Relaxed structures from a DFT study of CH2CCHCCH adsorbed on Al/Co-terminated CoAl(110)

They can include metastable forms and reference structures, such as a clean host or a free molecule. Learned potentials proposed many of the starting structures, and made any amorphous part.

A slab (Al32C5Co32H4), relaxed in rev-vdW-DF2 with the first 32 atoms held:
73
Lattice="9.8332 0 0 -3.2777 9.2708 0 0 0 22.5" pbc="T T F"
Al 0 0 6
Co 2.458 0 6
Al 4.917 0 6
Co 7.375 0 6
Co -0.819 2.318 6
Al 1.639 2.318 6
Co 4.097 2.318 6
Al 6.555 2.318 6
Al -1.639 4.635 6
Co 0.819 4.635 6
Al 3.278 4.635 6
Co 5.736 4.635 6
Co -2.458 6.953 6
Al 0 6.953 6
Co 2.458 6.953 6
Al 4.917 6.953 6
Co 0.819 1.159 8.007
Al 3.278 1.159 8.007
Co 5.736 1.159 8.007
Al 8.194 1.159 8.007
Al 0 3.477 8.007
Co 2.458 3.477 8.007
Al 4.917 3.477 8.007
Co 7.375 3.477 8.007
Co -0.819 5.794 8.007
Al 1.639 5.794 8.007
Co 4.097 5.794 8.007
Al 6.555 5.794 8.007
Al -1.639 8.112 8.007
Co 0.819 8.112 8.007
Al 3.278 8.112 8.007
Co 5.736 8.112 8.007
Al 4.882 0.017 10.009
Co 7.381 0.025 10.001
Al 1.624 2.321 10.012
Co 4.093 2.325 10.005
Al 6.541 2.322 10.041
Co 9.01 2.308 9.995
Al -1.627 4.624 10.016
Co 0.825 4.64 9.989
Al 3.282 4.638 10.03
Co 5.725 4.641 10.031
Co 2.458 6.929 9.975
Al 4.94 6.947 9.992
Co -2.451 6.95 10.016
Al 0.003 6.955 10.022
Al -3.272 9.259 10.038
Co -0.824 9.256 10.014
Al 3.233 8.158 11.828
Co 2.44 3.492 11.938
Co -0.787 5.803 11.939
Co 0.805 1.153 11.959
Co 7.382 3.453 11.951
Co 4.15 5.897 12.049
Co 0.859 8.152 12.047
Co 5.644 1.112 12.091
Al 3.211 1.215 12.079
Al 8.195 1.16 12.101
Al -0.002 3.478 12.129
Al 4.907 3.481 12.122
Al 6.651 5.733 12.105
Al 1.645 5.805 12.109
Co 5.688 8.016 12.055
Al -1.633 8.107 12.163
C 5.349 6.672 13.527
C 4.08 7.226 13.467
C 2.072 8.75 13.548
C 4.971 0.803 14.015
C 3.245 8.152 14.144
H 3.916 0.966 14.288
H 5.84 6.324 14.448
H 5.629 1.306 14.741
H 3.654 8.634 15.043

A slab (Al32C5Co32H4), relaxed in rev-vdW-DF2 with the first 32 atoms held:
73
Lattice="9.8332 0 0 -3.2777 9.2708 0 0 0 22.5" pbc="T T F"
Al 0 0 6
Co 2.458 0 6
Al 4.917 0 6
Co 7.375 0 6
Co -0.819 2.318 6
Al 1.639 2.318 6
Co 4.097 2.318 6
Al 6.555 2.318 6
Al -1.639 4.635 6
Co 0.819 4.635 6
Al 3.278 4.635 6
Co 5.736 4.635 6
Co -2.458 6.953 6
Al 0 6.953 6
Co 2.458 6.953 6
Al 4.917 6.953 6
Co 0.819 1.159 8.007
Al 3.278 1.159 8.007
Co 5.736 1.159 8.007
Al 8.194 1.159 8.007
Al 0 3.477 8.007
Co 2.458 3.477 8.007
Al 4.917 3.477 8.007
Co 7.375 3.477 8.007
Co -0.819 5.794 8.007
Al 1.639 5.794 8.007
Co 4.097 5.794 8.007
Al 6.555 5.794 8.007
Al -1.639 8.112 8.007
Co 0.819 8.112 8.007
Al 3.278 8.112 8.007
Co 5.736 8.112 8.007
Al 9.829 -0.001 10.03
Co -0.805 2.311 10.01
Al 1.64 2.33 9.995
Co 4.095 2.334 9.998
Al 6.569 2.329 9.977
Co 0.821 4.633 10.02
Co 5.72 4.636 9.994
Al 8.174 4.639 10.008
Al 4.914 6.946 10.008
Al -0.005 6.955 10.028
Co 2.432 6.951 10.035
Co 7.369 6.959 9.993
Co -0.813 9.262 10.021
Al 1.663 9.257 10.015
Co 4.107 9.264 9.988
Al 3.268 4.627 10.058
Al 3.445 1.126 11.948
Co 5.839 1.216 11.889
Co 7.334 3.449 11.929
Co -0.847 5.8 11.921
Co 0.861 1.249 11.99
Co 4.112 5.813 11.955
Co 5.72 8.075 11.952
Al 8.233 1.151 12.131
Co 2.38 3.328 12.102
Al -0.111 3.54 12.097
Al 4.901 3.494 12.145
Al 1.651 5.756 12.116
Al -1.678 8.126 12.087
Co 0.807 8.113 12.116
Al 3.294 8.115 12.091
Al 6.558 5.768 12.15
C 2.064 1.574 13.457
C 1.164 2.609 13.534
C 0.242 8.91 13.749
C 1.185 7.913 14.125
C 2.85 0.701 14.309
H 0.659 2.942 14.452
H 2.154 8.234 14.534
H 0.812 6.999 14.6
H 2.972 0.941 15.373

A slab (Al32C5Co32H4), relaxed in rev-vdW-DF2 with the first 32 atoms held:
73
Lattice="9.8332 0 0 -3.2777 9.2708 0 0 0 22.5" pbc="T T F"
Al 0 0 6
Co 2.458 0 6
Al 4.917 0 6
Co 7.375 0 6
Co -0.819 2.318 6
Al 1.639 2.318 6
Co 4.097 2.318 6
Al 6.555 2.318 6
Al -1.639 4.635 6
Co 0.819 4.635 6
Al 3.278 4.635 6
Co 5.736 4.635 6
Co -2.458 6.953 6
Al 0 6.953 6
Co 2.458 6.953 6
Al 4.917 6.953 6
Co 0.819 1.159 8.007
Al 3.278 1.159 8.007
Co 5.736 1.159 8.007
Al 8.194 1.159 8.007
Al 0 3.477 8.007
Co 2.458 3.477 8.007
Al 4.917 3.477 8.007
Co 7.375 3.477 8.007
Co -0.819 5.794 8.007
Al 1.639 5.794 8.007
Co 4.097 5.794 8.007
Al 6.555 5.794 8.007
Al -1.639 8.112 8.007
Co 0.819 8.112 8.007
Al 3.278 8.112 8.007
Co 5.736 8.112 8.007
Co 2.448 0.003 10.021
Al 4.927 0.005 9.995
Co 7.372 0 10.02
Al 1.617 2.337 10.015
Co 4.114 2.322 9.998
Co 9.02 2.293 10.035
Co 0.81 4.643 9.989
Co 5.742 4.621 9.994
Al 8.188 4.631 10.008
Al 3.284 4.653 9.976
Co -2.451 6.95 9.993
Al 0 6.949 10.031
Al 4.927 6.936 10.008
Co 2.446 6.965 10.01
Al -3.275 9.267 10.029
Al 6.551 2.306 10.058
Al 3.192 1.306 11.948
Co 2.478 3.594 11.887
Co 4.085 5.747 11.929
Co 5.75 8.088 11.922
Co 7.387 3.498 11.954
Co -0.849 5.767 11.952
Co 0.889 8.182 11.991
Co 5.622 1.036 12.101
Co 0.826 1.151 12.115
Al 8.154 1.158 12.115
Al -0.003 3.494 12.091
Al 4.938 3.468 12.144
Al 1.618 5.829 12.131
Al 3.374 8.029 12.097
Al -1.614 8.081 12.088
Al 6.53 5.788 12.15
C 4.075 0.155 13.457
C 2.072 8.92 13.535
C 1.768 0.89 13.749
C 0.519 1.46 14.123
C 2.993 0.613 14.309
H 0.51 2.482 14.526
H 2.553 8.554 14.452
H -0.226 0.813 14.602
H 3.18 0.818 15.37

A slab (Al32C5Co32H4), relaxed in rev-vdW-DF2 with the first 32 atoms held:
73
Lattice="9.8332 0 0 -3.2777 9.2708 0 0 0 22.5" pbc="T T F"
Al 0 0 6
Co 2.458 0 6
Al 4.917 0 6
Co 7.375 0 6
Co -0.819 2.318 6
Al 1.639 2.318 6
Co 4.097 2.318 6
Al 6.555 2.318 6
Al -1.639 4.635 6
Co 0.819 4.635 6
Al 3.278 4.635 6
Co 5.736 4.635 6
Co -2.458 6.953 6
Al 0 6.953 6
Co 2.458 6.953 6
Al 4.917 6.953 6
Co 0.819 1.159 8.007
Al 3.278 1.159 8.007
Co 5.736 1.159 8.007
Al 8.194 1.159 8.007
Al 0 3.477 8.007
Co 2.458 3.477 8.007
Al 4.917 3.477 8.007
Co 7.375 3.477 8.007
Co -0.819 5.794 8.007
Al 1.639 5.794 8.007
Co 4.097 5.794 8.007
Al 6.555 5.794 8.007
Al -1.639 8.112 8.007
Co 0.819 8.112 8.007
Al 3.278 8.112 8.007
Co 5.736 8.112 8.007
Co 2.466 0.013 9.996
Al 1.639 2.332 10.043
Co 4.088 2.303 9.996
Al 6.574 2.296 9.993
Co 9.006 2.335 10.035
Co 0.812 4.637 10.014
Al 3.255 4.641 9.991
Co 5.738 4.641 9.998
Al 8.188 4.628 10.036
Co 2.468 6.944 10.016
Co 7.368 6.947 9.992
Al -0.016 6.965 10.009
Al 4.916 6.953 10.023
Al -3.257 9.268 10.014
Al 1.651 9.265 10.021
Co 4.109 9.268 10.007
Al 4.923 3.414 11.883
Co -0.846 5.801 11.94
Co 0.809 8.135 11.935
Co 5.759 8.102 11.944
Co 5.823 1.13 12.014
Co 0.856 1.16 11.957
Co 4.034 5.729 12.021
Al 8.306 1.11 12.092
Al 3.291 1.169 12.111
Co 7.307 3.391 12.091
Al 0.027 3.487 12.129
Co 2.53 3.596 12.071
Al 6.544 5.791 12.082
Al 1.533 5.866 12.092
Al -1.632 8.114 12.144
Al 3.293 8.085 12.091
C 4.11 4.531 13.497
C 2.804 4.96 13.536
C 6.252 3.369 13.642
C 6.91 2.075 13.682
H 6.111 1.216 13.76
C 5.056 3.747 14.238
H 7.681 1.837 14.432
H 2.279 5.308 14.438
H 4.696 3.192 15.114

A slab (Al32C5Co32H4), relaxed in rev-vdW-DF2 with the first 32 atoms held:
73
Lattice="9.8332 0 0 -3.2777 9.2708 0 0 0 22.5" pbc="T T F"
Al 0 0 6
Co 2.458 0 6
Al 4.917 0 6
Co 7.375 0 6
Co -0.819 2.318 6
Al 1.639 2.318 6
Co 4.097 2.318 6
Al 6.555 2.318 6
Al -1.639 4.635 6
Co 0.819 4.635 6
Al 3.278 4.635 6
Co 5.736 4.635 6
Co -2.458 6.953 6
Al 0 6.953 6
Co 2.458 6.953 6
Al 4.917 6.953 6
Co 0.819 1.159 8.007
Al 3.278 1.159 8.007
Co 5.736 1.159 8.007
Al 8.194 1.159 8.007
Al 0 3.477 8.007
Co 2.458 3.477 8.007
Al 4.917 3.477 8.007
Co 7.375 3.477 8.007
Co -0.819 5.794 8.007
Al 1.639 5.794 8.007
Co 4.097 5.794 8.007
Al 6.555 5.794 8.007
Al -1.639 8.112 8.007
Co 0.819 8.112 8.007
Al 3.278 8.112 8.007
Co 5.736 8.112 8.007
Al 0.009 0.015 9.991
Co 2.456 0.014 10.005
Al 4.929 0.011 9.981
Co 7.387 0.009 10.007
Co -0.813 2.316 10.042
Co 4.096 2.32 10.003
Co 0.794 4.626 10.031
Al 3.268 4.625 9.995
Co 5.739 4.632 10.004
Al 8.184 4.625 10.003
Al 0.024 6.935 10.014
Co 2.459 6.947 9.991
Al 4.893 6.96 10.009
Co 7.372 6.951 9.996
Al 1.646 2.307 10.063
Al 6.551 2.331 10.053
Co 5.694 1.111 11.945
Co 4.048 5.738 11.927
Co 0.916 8.168 11.907
Co 5.744 8.217 11.944
Co 2.51 3.514 11.965
Co -0.889 5.708 12.039
Al 6.429 5.876 12.019
Al -1.456 8.039 11.954
Co 0.745 0.975 12.137
Al 8.095 1.218 12.108
Al 0.104 3.406 12.109
Al 4.956 3.451 12.148
Co 7.441 3.563 12.052
Al 1.623 5.81 12.118
Al 3.313 8.092 12.124
Al 3.264 1.18 12.154
C -2.897 8.324 13.454
C 9.405 0.173 13.552
C -1.772 6.153 13.633
C -1.35 4.781 13.81
H 7.626 4.024 13.906
C -2.429 7.194 14.262
H 8.872 0.488 14.46
H -0.563 4.518 14.532
H 7.173 7.162 15.335
